Relaxed crystal structures

CeVO4 (I41/amd), relaxed in r2SCAN+U:
{"group": "I4_1/amd", "origin": 2, "cell": {"a": 7.376, "c": 6.497}, "sites": [["Ce", "4a", 0, 0.75, 0.125], ["V", "4b", 0, 0.25, 0.375], ["O", "16h", 0, 0.4285, 0.206]]}

Ta2V4O9 (P-3c1), relaxed in r2SCAN+U:
{"group": "P-3c1", "cell": {"a": 5.183, "c": 14.412}, "sites": [["Ta", "4c", 0, 0, 0.3536], ["V", "4d", "1/3", "2/3", 0.0086], ["V", "4d", "1/3", "2/3", 0.3178], ["O", "6f", 0.2884, 0, 0.25], ["O", "12g", 0.3391, 0.319, 0.0856]]}

Nb2V4O9 (P-3c1), relaxed in r2SCAN+U:
{"group": "P-3c1", "cell": {"a": 5.148, "c": 14.465}, "sites": [["Nb", "4c", 0, 0, 0.3531], ["V", "4d", "1/3", "2/3", 0.0085], ["V", "4d", "1/3", "2/3", 0.3185], ["O", "6f", 0.2942, 0, 0.25], ["O", "12g", 0.3413, 0.3221, 0.0851]]}

TaV3O6 (R3), relaxed in r2SCAN+U:
{"group": "R3", "cell": {"a": 5.148, "c": 14.151}, "sites": [["Ta", "3a", 0, 0, 0], ["V", "3a", 0, 0, 0.1935], ["V", "3a", 0, 0, 0.5015], ["V", "3a", 0, 0, 0.6927], ["O", "9b", 0.0063, 0.3114, 0.093], ["O", "9b", 0.6774, 0.9798, 0.598]]}

HfV3O6 (P1), relaxed in r2SCAN+U:
{"group": "P1", "cell": {"a": 5.142, "b": 5.17, "c": 5.549, "alpha": 62.45, "beta": 89.94, "gamma": 60.57}, "sites": [["Hf", "1a", 0, 0, 0], ["V", "1a", 0.2972, 0.4046, 0.8969], ["V", "1a", 0.4895, 0.0154, 0.479], ["V", "1a", 0.7971, 0.4019, 0.4001], ["O", "1a", 0.0792, 0.5134, 0.1933], ["O", "1a", 0.1991, 0.9049, 0.6901], ["O", "1a", 0.3981, 0.9016, 0.1905], ["O", "1a", 0.5874, 0.2149, 0.685], ["O", "1a", 0.6981, 0.2215, 0.1899], ["O", "1a", 0.8916, 0.5149, 0.6831]]}

Ta2V4O9 (Pbcn), relaxed in r2SCAN+U:
{"group": "Pbcn", "cell": {"a": 8.903, "b": 5.177, "c": 14.597}, "sites": [["Ta", "8d", 0.025, 0.9969, 0.3527], ["V", "8d", 0.1642, 0.4966, 0.1835], ["V", "8d", 0.3349, 0.0066, 0.5006], ["O", "4c", 0, 0.2797, 0.25], ["O", "8d", 0.1462, 0.8511, 0.2511], ["O", "8d", 0.1636, 0.1692, 0.4234], ["O", "8d", -0.0046, 0.6703, 0.4125], ["O", "8d", 0.836, 0.1597, 0.4047]]}

Ta2V4O9 (P-1), relaxed in r2SCAN+U:
{"group": "P-1", "cell": {"a": 5.313, "b": 5.101, "c": 6.794, "alpha": 100.13, "beta": 107.32, "gamma": 81.59}, "sites": [["Ta", "2i", 0.5345, 0.1263, 0.2402], ["V", "2i", 0.1231, 0.2166, 0.4417], ["V", "2i", 0.1932, 0.4598, 0.8932], ["O", "1f", 0.5, 0, 0.5], ["O", "2i", 0.1034, 0.0937, 0.7124], ["O", "2i", 0.1836, 0.3234, 0.1714], ["O", "2i", 0.2584, 0.5763, 0.6241], ["O", "2i", 0.4304, 0.7864, 0.0373]]}

Ta2V4O9 (P3c1), relaxed in r2SCAN+U:
{"group": "P3c1", "cell": {"a": 5.176, "c": 14.39}, "sites": [["V", "2a", 0, 0, 0.003], ["V", "2a", 0, 0, 0.1948], ["Ta", "2b", "1/3", "2/3", 0.664], ["V", "2b", "1/3", "2/3", 0.8612], ["Ta", "2c", "2/3", "1/3", 0.3399], ["V", "2c", "2/3", "1/3", 0.527], ["O", "6d", 0.0213, 0.3296, 0.1009], ["O", "6d", 0.6789, 0.6415, 0.4257], ["O", "6d", 0.3567, 0.9872, 0.7627]]}
